Relaxed crystal structures

MgZr2S4 (Fd-3m), relaxed in r2SCAN:
{"group": "Fd-3m", "origin": 2, "cell": {"a": 10.658}, "sites": [["Zr", "16c", 0, 0, 0], ["Mg", "8b", 0.375, 0.375, 0.375], ["S", "32e", 0.2446, 0.2446, 0.2446]]}

ZnHf2S4 (Fd-3m), relaxed in r2SCAN:
{"group": "Fd-3m", "origin": 2, "cell": {"a": 10.398}, "sites": [["Hf", "16c", 0, 0, 0], ["Zn", "8b", 0.375, 0.375, 0.375], ["S", "32e", 0.2468, 0.2468, 0.2468]]}

MgHf2S4 (Fd-3m), relaxed in r2SCAN:
{"group": "Fd-3m", "origin": 2, "cell": {"a": 10.565}, "sites": [["Hf", "16c", 0, 0, 0], ["Mg", "8b", 0.375, 0.375, 0.375], ["S", "32e", 0.2438, 0.2438, 0.2438]]}

CuHf2S4 (Fd-3m), relaxed in r2SCAN:
{"group": "Fd-3m", "origin": 2, "cell": {"a": 10.321}, "sites": [["Hf", "16c", 0, 0, 0], ["Cu", "8b", 0.375, 0.375, 0.375], ["S", "32e", 0.2479, 0.2479, 0.2479]]}

MnHf2S4 (Fd-3m), relaxed in r2SCAN:
{"group": "Fd-3m", "origin": 2, "cell": {"a": 10.483}, "sites": [["Hf", "16c", 0, 0, 0], ["Mn", "8b", 0.375, 0.375, 0.375], ["S", "32e", 0.2452, 0.2452, 0.2452]]}

In2AlS4 (Fd-3m), relaxed in r2SCAN:
{"group": "Fd-3m", "origin": 2, "cell": {"a": 10.688}, "sites": [["In", "16c", 0, 0, 0], ["Al", "8b", 0.375, 0.375, 0.375], ["S", "32e", 0.2509, 0.2509, 0.2509]]}

InAl2S4 (Fd-3m), relaxed in r2SCAN:
{"group": "Fd-3m", "origin": 2, "cell": {"a": 10.45}, "sites": [["Al", "16c", 0, 0, 0], ["In", "8b", 0.375, 0.375, 0.375], ["S", "32e", 0.2333, 0.2333, 0.2333]]}

ZnHf2Se4 (Fd-3m), relaxed in r2SCAN:
{"group": "Fd-3m", "origin": 2, "cell": {"a": 10.913}, "sites": [["Hf", "16c", 0, 0, 0], ["Zn", "8b", 0.375, 0.375, 0.375], ["Se", "32e", 0.2467, 0.2467, 0.2467]]}

AlZr2S4 (Fd-3m), relaxed in r2SCAN:
{"group": "Fd-3m", "origin": 2, "cell": {"a": 10.434}, "sites": [["Zr", "16c", 0, 0, 0], ["Al", "8b", 0.375, 0.375, 0.375], ["S", "32e", 0.2503, 0.2503, 0.2503]]}

MgSn2S4 (Fd-3m), relaxed in r2SCAN:
{"group": "Fd-3m", "origin": 2, "cell": {"a": 10.984}, "sites": [["Sn", "16c", 0, 0, 0], ["Mg", "8b", 0.375, 0.375, 0.375], ["S", "32e", 0.246, 0.246, 0.246]]}

ZnHf2S4 (Pmma), no spin, relaxed in r2SCAN:
{"group": "Pmma", "cell": {"a": 7.345, "b": 7.387, "c": 10.374}, "sites": [["Zn", "2e", 0.25, 0, 0.3643], ["Zn", "2f", 0.25, 0.5, 0.1158], ["Hf", "2a", 0, 0, 0], ["Hf", "2d", 0, 0.5, 0.5], ["Hf", "4k", 0.25, 0.2713, 0.7329], ["S", "4i", 0.0157, 0, 0.7537], ["S", "4j", -0.0002, 0.5, 0.2501], ["S", "4k", 0.25, 0.2418, 0.9901], ["S", "4k", 0.25, 0.2563, 0.4927]]}

ZnHf2S4 (P-3m1), relaxed in r2SCAN:
{"group": "P-3m1", "cell": {"a": 7.138, "c": 6.527}, "sites": [["Hf", "1a", 0, 0, 0], ["Hf", "3e", 0.5, 0, 0], ["Zn", "2d", "1/3", "2/3", 0.4176], ["S", "2d", "1/3", "2/3", 0.7676], ["S", "6i", 0.1664, 0.8336, 0.2368]]}

ZnHf2S4 (P-4m2), relaxed in r2SCAN:
{"group": "P-4m2", "cell": {"a": 7.365, "c": 10.376}, "sites": [["Hf", "4j", 0.2374, 0, 0.1149], ["Hf", "4k", 0.2381, 0.5, 0.6352], ["Zn", "1d", 0, 0, 0.5], ["Zn", "1b", 0.5, 0.5, 0], ["Zn", "2g", 0, 0.5, 0.2622], ["S", "4j", 0.2473, 0, 0.8709], ["S", "4j", 0.2541, 0, 0.3696], ["S", "4k", 0.2622, 0.5, 0.3832], ["S", "4k", 0.2391, 0.5, 0.8771]]}
